Relaxed surfaces of Sr5Tl3 (I4/mcm)

Miller indices refer to the conventional cell with roughly a = 9.0 Å, c = 15.8 Å. A slab's termination, or an adsorbate's site, needn't be the most stable one. Unless it was free, the lattice is the bulk crystal's, which may come from another functional.

A (001) slab with Sr10Tl2 beyond the crystal's formula (Sr40Tl20), relaxed in r2SCAN+rVV10:
60
Lattice="8.82 0 0 0.1328 17.6187 0 0 0 27.9176" pbc="T T F"
Sr 2.98 1.441 7.837
Sr 7.41 2.836 7.848
Sr 1.643 5.861 7.846
Sr 6.069 7.217 7.836
Sr 3.046 10.25 7.837
Sr 7.477 11.645 7.848
Sr 1.709 14.671 7.846
Sr 6.135 16.026 7.836
Tl 3.446 7.634 9.946
Tl 3.512 16.443 9.946
Tl 5.608 1.041 9.952
Tl 1.222 3.226 9.961
Tl 7.835 5.453 9.958
Tl 5.675 9.85 9.952
Tl 1.288 12.035 9.961
Tl 7.901 14.263 9.958
Sr 4.526 4.338 10.265
Sr 0.15 8.744 10.27
Sr 4.592 13.147 10.265
Sr 0.216 17.554 10.27
Sr 3.019 1.396 12.31
Sr 7.44 2.875 12.316
Sr 1.594 5.819 12.305
Sr 6.014 7.257 12.299
Sr 3.085 10.205 12.31
Sr 7.507 11.685 12.316
Sr 1.66 14.628 12.305
Sr 6.081 16.066 12.299
Tl 4.497 4.337 13.959
Tl 0.12 8.74 13.959
Tl 4.563 13.146 13.959
Tl 0.186 17.549 13.959
Sr 5.93 1.392 15.602
Sr 1.531 2.871 15.607
Sr 7.422 5.82 15.618
Sr 3.023 7.258 15.613
Sr 5.996 10.201 15.602
Sr 1.598 11.681 15.607
Sr 7.488 14.629 15.618
Sr 3.089 16.067 15.613
Sr 4.467 4.332 17.647
Sr 4.533 13.142 17.647
Sr 0.09 8.739 17.652
Sr 0.157 17.548 17.652
Tl 3.328 1.041 17.956
Tl 7.762 3.227 17.966
Tl 1.171 5.443 17.972
Tl 5.602 7.623 17.96
Tl 3.395 9.851 17.956
Tl 7.828 12.036 17.966
Tl 1.237 14.252 17.972
Tl 5.668 16.433 17.96
Sr 5.96 1.431 20.07
Sr 1.57 2.827 20.081
Sr 7.367 5.86 20.081
Sr 2.974 7.215 20.071
Sr 6.026 10.241 20.07
Sr 1.636 11.636 20.081
Sr 7.434 14.669 20.081
Sr 3.04 16.025 20.071

A (001) slab with Sr20Tl2 beyond the crystal's formula (Sr80Tl38), relaxed in r2SCAN+rVV10:
118
Lattice="17.64 0 0 0.1328 17.6187 0 0 0 27.9176" pbc="T T F"
Sr 3.001 1.396 7.843
Sr 11.767 1.435 7.828
Sr 7.411 2.758 7.823
Sr 16.222 2.811 7.83
Sr 1.632 5.857 7.827
Sr 10.401 5.879 7.828
Sr 6.033 7.232 7.833
Sr 14.836 7.273 7.837
Sr 3.046 10.257 7.836
Sr 7.415 11.584 7.791
Sr 16.256 11.643 7.85
Sr 1.74 14.643 7.846
Sr 10.523 14.691 7.787
Sr 6.13 16.011 7.821
Sr 14.927 16.048 7.833
Sr 11.765 10.334 7.887
Tl 14.408 1.061 9.925
Tl 1.226 3.214 9.923
Tl 10.013 3.245 9.948
Tl 7.787 5.424 9.946
Tl 16.631 5.458 9.92
Tl 12.193 7.66 9.946
Tl 9.891 12.216 9.934
Tl 5.644 0.988 9.976
Tl 3.413 7.623 9.97
Tl 5.658 9.846 9.967
Tl 14.436 9.894 9.957
Tl 1.267 12.027 9.952
Tl 16.706 14.265 9.951
Tl 3.545 16.381 9.979
Tl 12.289 16.431 9.956
Sr 13.303 4.355 10.244
Sr 8.906 8.754 10.241
Sr 4.522 4.308 10.274
Sr 0.114 8.75 10.252
Sr 4.543 13.099 10.288
Sr 13.361 13.186 10.252
Sr 0.218 17.528 10.253
Sr 9.054 17.592 10.28
Sr 16.26 2.873 12.247
Sr 2.999 1.395 12.302
Sr 11.829 1.432 12.272
Sr 7.44 2.843 12.331
Sr 1.582 5.795 12.296
Sr 10.378 5.819 12.31
Sr 6.004 7.261 12.322
Sr 14.799 7.274 12.278
Sr 3.066 10.207 12.315
Sr 11.843 10.268 12.286
Sr 16.304 11.684 12.283
Sr 1.661 14.6 12.306
Sr 10.475 14.602 12.33
Sr 14.886 16.103 12.277
Sr 7.493 11.593 12.363
Sr 6.055 16.1 12.369
Tl 13.31 4.362 13.937
Tl 0.111 8.74 13.947
Tl 8.999 17.5 13.923
Tl 4.508 4.338 13.975
Tl 8.947 8.721 13.976
Tl 4.617 13.154 13.954
Tl 13.386 13.202 13.987
Tl 0.133 17.545 13.974
Sr 5.954 1.397 15.635
Sr 14.763 1.484 15.558
Sr 10.412 2.808 15.622
Sr 1.546 2.872 15.611
Sr 7.462 5.799 15.638
Sr 16.255 5.817 15.602
Sr 3.033 7.276 15.624
Sr 11.875 7.26 15.6
Sr 14.82 10.235 15.583
Sr 10.424 11.645 15.634
Sr 1.614 11.69 15.619
Sr 7.508 14.596 15.636
Sr 16.335 14.603 15.551
Sr 3.085 16.097 15.617
Sr 11.903 16.098 15.572
Sr 5.998 10.205 15.672
Sr 0.094 8.771 17.645
Sr 13.334 13.109 17.635
Sr 0.202 17.599 17.639
Sr 4.504 4.329 17.673
Sr 13.349 4.33 17.672
Sr 8.953 8.724 17.667
Sr 4.533 13.166 17.669
Sr 9.028 17.512 17.65
Tl 16.611 12.092 17.938
Tl 1.197 14.32 17.945
Tl 12.352 0.867 17.965
Tl 3.347 1.052 17.972
Tl 7.827 3.186 17.973
Tl 16.594 3.229 17.967
Tl 10.062 5.418 17.972
Tl 1.2 5.456 17.952
Tl 5.629 7.621 17.998
Tl 14.468 7.656 17.961
Tl 12.241 9.835 17.958
Tl 3.39 9.862 17.986
Tl 7.854 12.014 17.992
Tl 10.102 14.261 17.961
Tl 5.688 16.431 17.971
Sr 10.502 2.749 20.03
Sr 5.992 1.441 20.068
Sr 14.817 1.491 20.129
Sr 1.576 2.829 20.087
Sr 7.419 5.81 20.086
Sr 16.216 5.854 20.084
Sr 2.986 7.223 20.091
Sr 11.864 7.2 20.086
Sr 6.029 10.274 20.087
Sr 14.843 10.319 20.091
Sr 10.492 11.636 20.095
Sr 1.62 11.684 20.074
Sr 7.454 14.631 20.081
Sr 16.249 14.675 20.107
Sr 3.012 16.044 20.077
Sr 11.882 16.005 20.128

A (001) slab with Sr10 beyond the crystal's formula (Sr80Tl42, net moment 0.1 μB), relaxed in r2SCAN+rVV10:
122
Lattice="17.64 0 0 0.1328 17.6187 0 0 0 31.2329" pbc="T T F"
Tl 0.108 8.73 8.616
Sr 1.666 5.838 9.425
Sr 14.843 7.174 9.426
Sr 3.027 10.276 9.44
Sr 16.238 11.64 9.44
Sr 2.963 1.439 9.518
Sr 11.817 1.46 9.492
Sr 7.393 2.811 9.497
Sr 16.198 2.779 9.491
Sr 10.458 5.844 9.497
Sr 6.071 7.226 9.46
Sr 11.837 10.25 9.465
Sr 7.454 11.644 9.503
Sr 1.691 14.69 9.484
Sr 10.521 14.675 9.487
Sr 6.111 16.043 9.498
Sr 14.933 16.051 9.501
Tl 5.6 1.048 11.616
Tl 14.419 1.032 11.633
Tl 1.186 3.247 11.604
Tl 10.028 3.221 11.61
Tl 16.616 5.408 11.628
Tl 7.815 5.452 11.6
Tl 3.453 7.612 11.597
Tl 12.249 7.641 11.585
Tl 5.649 9.845 11.58
Tl 14.449 9.861 11.61
Tl 10.096 12.035 11.596
Tl 1.274 12.066 11.622
Tl 16.698 14.24 11.597
Tl 7.891 14.267 11.6
Tl 3.483 16.437 11.628
Tl 12.309 16.441 11.624
Sr 4.504 4.349 11.887
Sr 13.33 4.338 11.909
Sr 8.951 8.739 11.902
Sr 4.567 13.146 11.895
Sr 13.395 13.145 11.913
Sr 0.192 17.543 11.928
Sr 9.029 17.552 11.916
Sr 0.124 8.731 11.964
Sr 2.994 1.427 13.943
Sr 7.439 2.868 13.947
Sr 10.421 5.824 13.942
Sr 3.076 10.225 13.942
Sr 7.489 11.671 13.929
Sr 6.074 16.065 13.937
Sr 11.843 1.414 13.961
Sr 16.239 2.831 13.993
Sr 1.58 5.801 13.969
Sr 6.02 7.283 13.961
Sr 14.8 7.27 13.963
Sr 11.866 10.21 13.97
Sr 16.307 11.665 13.978
Sr 1.636 14.622 13.979
Sr 10.464 14.607 13.968
Sr 14.901 16.061 13.968
Tl 13.329 4.348 15.627
Tl 4.51 4.355 15.602
Tl 0.099 8.725 15.62
Tl 8.932 8.738 15.611
Tl 13.376 13.132 15.621
Tl 4.556 13.156 15.593
Tl 0.194 17.54 15.638
Tl 9.018 17.563 15.618
Sr 6.014 10.249 17.245
Sr 5.954 1.403 17.25
Sr 14.769 1.409 17.304
Sr 1.533 2.844 17.281
Sr 10.386 2.876 17.264
Sr 7.458 5.819 17.269
Sr 16.237 5.801 17.266
Sr 3.031 7.293 17.256
Sr 11.826 7.255 17.289
Sr 14.819 10.212 17.286
Sr 1.625 11.645 17.284
Sr 10.412 11.667 17.284
Sr 7.49 14.632 17.274
Sr 16.319 14.622 17.297
Sr 3.111 16.074 17.254
Sr 11.925 16.08 17.27
Sr 4.49 4.347 19.257
Sr 13.306 4.339 19.329
Sr 0.108 8.735 19.333
Sr 8.922 8.744 19.334
Sr 13.365 13.143 19.335
Sr 4.557 13.155 19.315
Sr 0.179 17.55 19.334
Sr 8.996 17.552 19.321
Tl 3.343 1.016 19.603
Tl 12.16 1.043 19.625
Tl 7.804 3.217 19.613
Tl 16.61 3.23 19.649
Tl 10.001 5.444 19.644
Tl 1.169 5.464 19.622
Tl 14.436 7.625 19.625
Tl 5.637 7.667 19.599
Tl 3.429 9.837 19.628
Tl 12.229 9.856 19.633
Tl 7.836 12.044 19.62
Tl 16.661 12.035 19.633
Tl 1.264 14.256 19.61
Tl 10.079 14.255 19.62
Tl 14.5 16.433 19.635
Tl 5.692 16.457 19.631
Sr 14.795 1.448 21.731
Sr 11.798 7.221 21.741
Sr 14.868 10.257 21.741
Sr 1.663 11.634 21.723
Sr 7.45 14.656 21.738
Sr 16.276 14.663 21.744
Sr 3.068 16.009 21.747
Sr 11.867 16.03 21.747
Sr 6.019 1.436 21.791
Sr 1.582 2.79 21.79
Sr 10.424 2.836 21.76
Sr 16.181 5.844 21.763
Sr 7.407 5.898 21.804
Sr 2.953 7.251 21.804
Sr 6.04 10.298 21.754
Sr 10.447 11.624 21.751
Tl 4.495 4.347 22.602

A (001) slab with Sr13Tl beyond the crystal's formula (Sr78Tl40, net moment 0.3 μB), relaxed in r2SCAN+rVV10:
118
Lattice="17.64 0 0 0.1328 17.6187 0 0 0 27.9176" pbc="T T F"
Sr 2.96 1.433 7.827
Sr 11.857 1.489 7.845
Sr 7.403 2.833 7.814
Sr 10.455 5.846 7.838
Sr 1.634 5.868 7.816
Sr 14.859 7.245 7.832
Sr 6.064 7.256 7.82
Sr 3.052 10.29 7.829
Sr 16.301 11.639 7.834
Sr 7.467 11.661 7.798
Sr 1.688 14.655 7.839
Sr 15.001 16.102 7.835
Sr 16.24 2.844 7.86
Sr 11.79 10.205 7.863
Sr 6.044 15.957 7.858
Tl 5.632 1.013 9.882
Tl 1.237 3.249 9.937
Tl 10.029 3.197 9.934
Tl 7.816 5.444 9.923
Tl 16.651 5.483 9.945
Tl 3.442 7.641 9.937
Tl 14.443 9.903 9.906
Tl 14.428 1.065 9.974
Tl 12.239 7.614 9.959
Tl 5.675 9.867 9.956
Tl 1.264 12.036 9.965
Tl 9.999 12.068 10
Tl 7.88 14.167 10.024
Tl 16.671 14.263 9.95
Tl 3.469 16.439 9.969
Tl 12.344 16.476 10.018
Sr 9.075 17.414 10.138
Sr 4.528 4.342 10.225
Sr 8.938 8.748 10.246
Sr 0.134 8.756 10.242
Sr 13.272 13.213 10.171
Sr 13.334 4.353 10.305
Sr 4.58 13.138 10.259
Sr 0.206 17.557 10.28
Sr 3.028 1.414 12.279
Sr 11.786 1.428 12.321
Sr 7.451 2.807 12.261
Sr 16.304 2.897 12.254
Sr 1.601 5.825 12.296
Sr 10.37 5.817 12.296
Sr 6.02 7.253 12.299
Sr 14.82 7.301 12.297
Sr 3.069 10.211 12.299
Sr 11.899 10.229 12.276
Sr 16.265 11.678 12.273
Sr 1.643 14.608 12.305
Sr 6.085 16.113 12.276
Sr 14.923 16.055 12.319
Sr 7.447 11.608 12.418
Sr 10.441 14.604 12.359
Tl 4.526 4.32 13.945
Tl 13.302 4.329 13.955
Tl 8.932 8.739 13.971
Tl 0.108 8.757 13.95
Tl 4.581 13.151 13.955
Tl 13.368 13.168 13.965
Tl 0.192 17.538 13.951
Tl 9.023 17.547 13.966
Sr 14.821 1.457 15.495
Sr 6.006 1.383 15.641
Sr 1.545 2.844 15.601
Sr 10.339 2.855 15.64
Sr 7.432 5.794 15.634
Sr 16.254 5.805 15.61
Sr 3.02 7.255 15.624
Sr 11.858 7.272 15.619
Sr 10.439 11.647 15.613
Sr 1.586 11.662 15.625
Sr 16.321 14.599 15.641
Sr 7.475 14.65 15.604
Sr 3.104 16.11 15.61
Sr 11.924 16.083 15.553
Sr 5.97 10.159 15.666
Sr 14.804 10.283 15.653
Sr 8.916 8.727 17.646
Sr 4.544 13.145 17.626
Sr 0.175 17.566 17.646
Sr 4.482 4.316 17.66
Sr 13.319 4.326 17.657
Sr 0.089 8.738 17.667
Sr 13.317 13.274 17.775
Sr 9.114 17.491 17.766
Tl 12.252 1.01 17.909
Tl 14.435 7.634 17.947
Tl 10.044 14.219 17.917
Tl 14.499 16.528 17.892
Tl 3.36 1.043 17.956
Tl 7.801 3.183 18.025
Tl 16.582 3.217 17.972
Tl 1.18 5.425 17.958
Tl 10.012 5.464 17.968
Tl 5.597 7.587 17.991
Tl 3.379 9.836 17.966
Tl 12.224 9.893 17.99
Tl 7.814 12.016 17.963
Tl 16.622 12.072 18.01
Tl 1.299 14.256 17.951
Tl 5.715 16.429 17.984
Sr 5.962 1.422 20.103
Sr 14.796 1.425 20.118
Sr 1.558 2.791 20.089
Sr 10.464 2.875 20.065
Sr 16.192 5.842 20.085
Sr 7.401 5.855 20.098
Sr 2.969 7.213 20.101
Sr 11.812 7.233 20.072
Sr 6.013 10.215 20.071
Sr 14.871 10.236 20.088
Sr 1.631 11.635 20.097
Sr 10.391 11.566 20.087
Sr 7.402 14.605 20.079
Sr 16.366 14.736 20.052
Sr 3.061 16.04 20.089

A (001) slab with Sr18Tl2 beyond the crystal's formula (Sr78Tl38), relaxed in r2SCAN+rVV10:
116
Lattice="17.64 0 0 0.1328 17.6187 0 0 0 27.9176" pbc="T T F"
Sr 7.562 11.429 7.717
Sr 10.657 14.567 7.733
Sr 3.011 1.378 7.817
Sr 11.76 1.431 7.826
Sr 16.253 2.771 7.827
Sr 1.644 5.799 7.838
Sr 10.373 5.865 7.838
Sr 6.053 7.192 7.85
Sr 3.037 10.242 7.838
Sr 7.337 2.85 7.864
Sr 14.855 7.247 7.85
Sr 11.801 10.313 7.918
Sr 16.262 11.654 7.876
Sr 1.646 14.695 7.892
Sr 14.932 16.029 7.858
Tl 14.391 1.054 9.909
Tl 1.226 3.182 9.938
Tl 9.968 3.18 9.929
Tl 16.633 5.424 9.93
Tl 3.426 7.604 9.938
Tl 5.697 9.905 9.888
Tl 1.327 12.058 9.916
Tl 9.881 12.223 9.937
Tl 12.212 16.415 9.898
Tl 5.556 0.953 10.03
Tl 7.801 5.439 9.994
Tl 12.202 7.629 9.954
Tl 14.457 9.863 9.959
Tl 16.683 14.264 10.007
Tl 3.574 16.471 10.037
Sr 13.299 4.329 10.234
Sr 4.696 13.245 10.159
Sr 8.903 17.459 10.177
Sr 4.505 4.288 10.268
Sr 0.139 8.726 10.257
Sr 8.921 8.735 10.283
Sr 13.374 13.169 10.303
Sr 0.22 17.529 10.301
Sr 11.75 1.385 12.24
Sr 3.15 10.255 12.201
Sr 14.833 16.138 12.236
Sr 7.461 2.815 12.327
Sr 16.243 2.868 12.264
Sr 1.577 5.78 12.314
Sr 10.382 5.788 12.313
Sr 5.987 7.254 12.292
Sr 14.804 7.268 12.288
Sr 11.847 10.26 12.285
Sr 16.333 11.641 12.256
Sr 1.72 14.546 12.28
Sr 10.466 14.612 12.33
Sr 2.935 1.474 12.431
Sr 7.505 11.627 12.357
Sr 5.996 16.158 12.557
Tl 13.306 4.34 13.934
Tl 4.634 13.156 13.9
Tl 8.999 17.473 13.903
Tl 4.489 4.321 13.964
Tl 8.949 8.739 13.984
Tl 0.126 8.759 13.953
Tl 13.389 13.225 14.014
Tl 17.754 17.543 14.018
Sr 16.393 14.541 15.359
Sr 1.68 11.605 15.486
Sr 14.75 1.452 15.56
Sr 10.409 2.819 15.632
Sr 7.452 5.811 15.629
Sr 16.269 5.824 15.626
Sr 3.038 7.298 15.603
Sr 11.873 7.291 15.604
Sr 14.795 10.265 15.59
Sr 11.921 16.086 15.587
Sr 3.028 16.151 15.636
Sr 5.923 1.439 15.661
Sr 1.466 2.825 15.717
Sr 6.012 10.211 15.654
Sr 10.505 11.694 15.677
Sr 7.555 14.56 15.681
Sr 13.334 4.344 17.634
Sr 0.11 8.791 17.649
Sr 4.529 13.169 17.616
Sr 9.014 17.529 17.614
Sr 4.477 4.353 17.661
Sr 8.956 8.751 17.684
Sr 13.486 13.24 17.739
Sr 17.694 17.453 17.756
Tl 14.454 7.64 17.923
Tl 16.7 12.127 17.887
Tl 1.174 14.227 17.88
Tl 5.705 16.434 17.91
Tl 12.373 0.855 17.98
Tl 3.289 1.02 18
Tl 7.799 3.216 17.959
Tl 16.558 3.173 18.03
Tl 10.053 5.45 17.964
Tl 1.19 5.475 17.98
Tl 5.622 7.655 17.987
Tl 3.389 9.896 17.978
Tl 12.287 9.899 17.988
Tl 7.864 12.025 18.008
Tl 10.175 14.282 18.019
Sr 5.993 1.425 20.042
Sr 10.454 2.767 20
Sr 3.103 16.002 20.025
Sr 1.58 2.837 20.078
Sr 7.399 5.832 20.068
Sr 16.202 5.887 20.067
Sr 11.881 7.215 20.079
Sr 2.973 7.279 20.079
Sr 14.919 10.23 20.052
Sr 6.003 10.308 20.09
Sr 10.496 11.647 20.09
Sr 1.605 11.701 20.1
Sr 7.456 14.669 20.059
Sr 14.693 1.648 20.199
Sr 11.73 16.13 20.184

A (001) slab with Sr10 beyond the crystal's formula (Sr40Tl18), relaxed in r2SCAN+rVV10:
58
Lattice="8.82 0 0 0.1328 17.6187 0 0 0 27.9176" pbc="T T F"
Sr 3.002 1.443 7.834
Sr 7.379 2.848 7.838
Sr 1.568 5.932 7.844
Sr 5.982 7.266 7.848
Sr 2.956 10.266 7.84
Sr 7.356 11.622 7.769
Sr 1.718 14.648 7.792
Sr 6.18 15.97 7.872
Tl 5.638 1.013 9.931
Tl 1.199 3.241 9.925
Tl 8.048 14.07 9.929
Tl 3.501 16.395 9.923
Tl 7.77 5.473 9.952
Tl 3.336 7.693 9.993
Tl 5.583 9.924 9.957
Sr 0.242 17.521 10.243
Sr 4.474 4.359 10.254
Sr 8.849 8.747 10.286
Sr 4.648 13.17 10.274
Sr 7.437 2.867 12.244
Sr 3.034 1.385 12.265
Sr 1.547 5.839 12.296
Sr 5.956 7.265 12.308
Sr 1.636 14.636 12.326
Sr 6.122 16.066 12.283
Sr 3.074 10.21 12.372
Sr 7.406 11.689 12.381
Tl 0.12 8.814 13.932
Tl 4.494 13.161 13.939
Tl 4.495 4.265 13.985
Tl 0.255 17.536 13.979
Sr 6.03 1.391 15.536
Sr 1.542 2.869 15.545
Sr 7.479 5.814 15.61
Sr 3.067 7.24 15.62
Sr 7.447 14.631 15.635
Sr 3.113 16.062 15.591
Sr 5.999 10.212 15.673
Sr 1.581 11.694 15.652
Sr 4.586 4.333 17.631
Sr 8.921 17.527 17.643
Sr 0.141 8.72 17.664
Sr 4.507 13.176 17.675
Tl 1.28 5.386 17.925
Tl 7.852 3.155 17.961
Tl 5.665 7.607 17.966
Tl 3.416 9.837 17.992
Tl 7.798 12.065 17.987
Tl 1.248 14.302 17.994
Tl 5.521 16.627 17.988
Sr 7.388 14.728 20.045
Sr 6.078 1.458 20.147
Sr 1.661 2.813 20.077
Sr 7.453 5.813 20.069
Sr 3.047 7.147 20.074
Sr 6.056 10.232 20.08
Sr 1.613 11.636 20.083
Sr 3.03 16.05 20.126

A (001) slab with Sr17Tl beyond the crystal's formula (Sr82Tl40), relaxed in r2SCAN+rVV10:
122
Lattice="17.64 0 0 0.1328 17.6187 0 0 0 34.5853" pbc="T T F"
Sr 12.289 9.785 7.8
Sr 5.988 1.499 11.147
Sr 1.566 2.85 11.141
Sr 7.443 5.907 11.137
Sr 6.093 10.287 11.143
Sr 14.8 1.471 11.164
Sr 10.418 2.862 11.16
Sr 16.176 5.921 11.151
Sr 3.006 7.282 11.151
Sr 11.825 7.3 11.176
Sr 14.834 10.28 11.171
Sr 1.644 11.645 11.159
Sr 10.486 11.622 11.208
Sr 7.463 14.656 11.151
Sr 16.258 14.662 11.152
Sr 11.906 16.045 11.161
Sr 3.054 16.086 11.154
Tl 3.361 1.094 13.246
Tl 7.789 3.264 13.246
Tl 1.197 5.486 13.243
Tl 12.174 1.067 13.275
Tl 16.595 3.271 13.256
Tl 10.033 5.464 13.308
Tl 5.641 7.662 13.27
Tl 3.438 9.884 13.262
Tl 7.838 12.071 13.287
Tl 16.682 12.059 13.285
Tl 1.263 14.285 13.264
Tl 10.081 14.294 13.29
Tl 5.701 16.474 13.256
Tl 14.519 16.466 13.287
Tl 14.433 7.67 13.35
Tl 12.258 9.862 13.381
Sr 4.5 4.38 13.553
Sr 13.31 4.372 13.635
Sr 0.119 8.775 13.6
Sr 8.94 8.769 13.634
Sr 4.559 13.172 13.577
Sr 13.384 13.173 13.633
Sr 0.175 17.581 13.573
Sr 9.005 17.582 13.579
Sr 14.76 1.437 15.64
Sr 5.946 1.457 15.615
Sr 1.552 2.89 15.603
Sr 10.356 2.867 15.645
Sr 7.427 5.818 15.635
Sr 16.266 5.828 15.642
Sr 3.049 7.295 15.635
Sr 6.007 10.251 15.633
Sr 1.619 11.695 15.626
Sr 10.406 11.706 15.64
Sr 16.329 14.649 15.638
Sr 7.485 14.65 15.638
Sr 3.115 16.137 15.615
Sr 11.912 16.119 15.643
Sr 11.831 7.282 15.697
Sr 14.841 10.257 15.66
Tl 13.298 4.34 17.323
Tl 4.475 4.356 17.285
Tl 0.109 8.751 17.287
Tl 8.904 8.76 17.319
Tl 4.553 13.184 17.268
Tl 13.351 13.192 17.298
Tl 0.162 17.604 17.264
Tl 8.983 17.589 17.302
Sr 2.969 1.459 18.942
Sr 16.208 2.888 18.947
Sr 1.547 5.824 18.945
Sr 5.973 7.293 18.95
Sr 14.773 7.295 18.948
Sr 3.052 10.239 18.947
Sr 16.26 11.686 18.927
Sr 1.628 14.661 18.89
Sr 14.835 16.115 18.943
Sr 11.774 1.434 18.983
Sr 7.378 2.868 18.972
Sr 10.343 5.808 18.972
Sr 11.84 10.247 18.96
Sr 7.45 11.693 18.953
Sr 10.408 14.649 18.952
Sr 6.031 16.125 18.952
Sr 4.454 4.361 21.01
Sr 13.283 4.362 21.012
Sr 0.076 8.771 20.954
Sr 8.899 8.771 21.01
Sr 4.519 13.175 20.955
Sr 13.34 13.168 20.984
Sr 0.15 17.571 20.952
Sr 8.958 17.564 21.032
Tl 1.201 12.082 21.208
Tl 16.666 14.273 21.237
Tl 5.535 1.061 21.339
Tl 14.372 1.053 21.328
Tl 9.965 3.232 21.339
Tl 1.151 3.257 21.315
Tl 7.758 5.469 21.332
Tl 16.579 5.477 21.301
Tl 3.378 7.65 21.297
Tl 12.197 7.658 21.32
Tl 5.62 9.873 21.3
Tl 14.417 9.885 21.299
Tl 10.02 12.06 21.322
Tl 7.817 14.281 21.318
Tl 3.425 16.479 21.28
Tl 12.263 16.457 21.34
Sr 2.908 1.463 23.428
Sr 11.759 1.471 23.443
Sr 7.337 2.824 23.438
Sr 16.165 2.853 23.423
Sr 1.553 5.899 23.427
Sr 10.405 5.86 23.429
Sr 5.995 7.286 23.435
Sr 14.841 7.283 23.434
Sr 2.972 10.321 23.379
Sr 11.814 10.297 23.425
Sr 7.366 11.655 23.442
Sr 16.264 11.663 23.415
Sr 1.634 14.644 23.413
Sr 10.453 14.663 23.433
Sr 6.017 16.038 23.448
Sr 14.922 16.022 23.434
Sr 1.166 12.155 26.788

A (001) slab with Sr5Tl beyond the crystal's formula (Sr40Tl22), relaxed in r2SCAN+rVV10:
62
Lattice="8.82 0 0 0.1328 17.6187 0 0 0 31.2329" pbc="T T F"
Tl 0.121 8.731 8.582
Sr 1.663 5.836 9.42
Sr 6.048 7.183 9.405
Sr 3.011 10.292 9.411
Sr 7.414 11.634 9.437
Sr 2.965 1.454 9.506
Sr 7.381 2.788 9.474
Sr 1.686 14.683 9.481
Sr 6.103 16.031 9.503
Tl 5.595 1.036 11.605
Tl 1.183 3.243 11.592
Tl 7.797 5.413 11.62
Tl 3.455 7.624 11.58
Tl 5.603 9.854 11.587
Tl 1.272 12.062 11.614
Tl 7.879 14.239 11.593
Tl 3.475 16.441 11.622
Sr 4.504 4.345 11.882
Sr 0.119 8.733 11.935
Sr 4.562 13.141 11.891
Sr 0.191 17.547 11.925
Sr 3.008 1.431 13.944
Sr 7.477 11.662 13.949
Sr 6.069 16.058 13.948
Sr 7.425 2.843 13.976
Sr 1.597 5.811 13.954
Sr 5.998 7.276 13.972
Sr 3.046 10.217 13.963
Sr 1.632 14.615 13.981
Tl 4.512 4.355 15.613
Tl 0.103 8.723 15.62
Tl 4.552 13.14 15.596
Tl 0.196 17.557 15.636
Sr 5.959 1.417 17.284
Sr 1.57 2.861 17.27
Sr 7.438 5.803 17.261
Sr 3.019 7.267 17.279
Sr 6.01 10.236 17.257
Sr 1.608 11.648 17.289
Sr 7.499 14.64 17.285
Sr 3.117 16.082 17.252
Sr 4.496 4.346 19.298
Sr 4.557 13.151 19.308
Sr 0.186 17.557 19.342
Sr 0.111 8.734 19.351
Tl 3.344 1.017 19.619
Tl 7.832 3.224 19.646
Tl 5.638 7.665 19.613
Tl 3.432 9.836 19.641
Tl 7.841 12.042 19.628
Tl 1.273 14.257 19.61
Tl 5.69 16.459 19.64
Tl 1.161 5.454 19.653
Sr 1.65 11.625 21.727
Sr 7.465 14.666 21.73
Sr 6.021 1.445 21.796
Sr 1.604 2.786 21.822
Sr 7.387 5.895 21.828
Sr 2.952 7.243 21.813
Sr 6.054 10.291 21.759
Sr 3.062 16.014 21.751
Tl 4.494 4.347 22.65
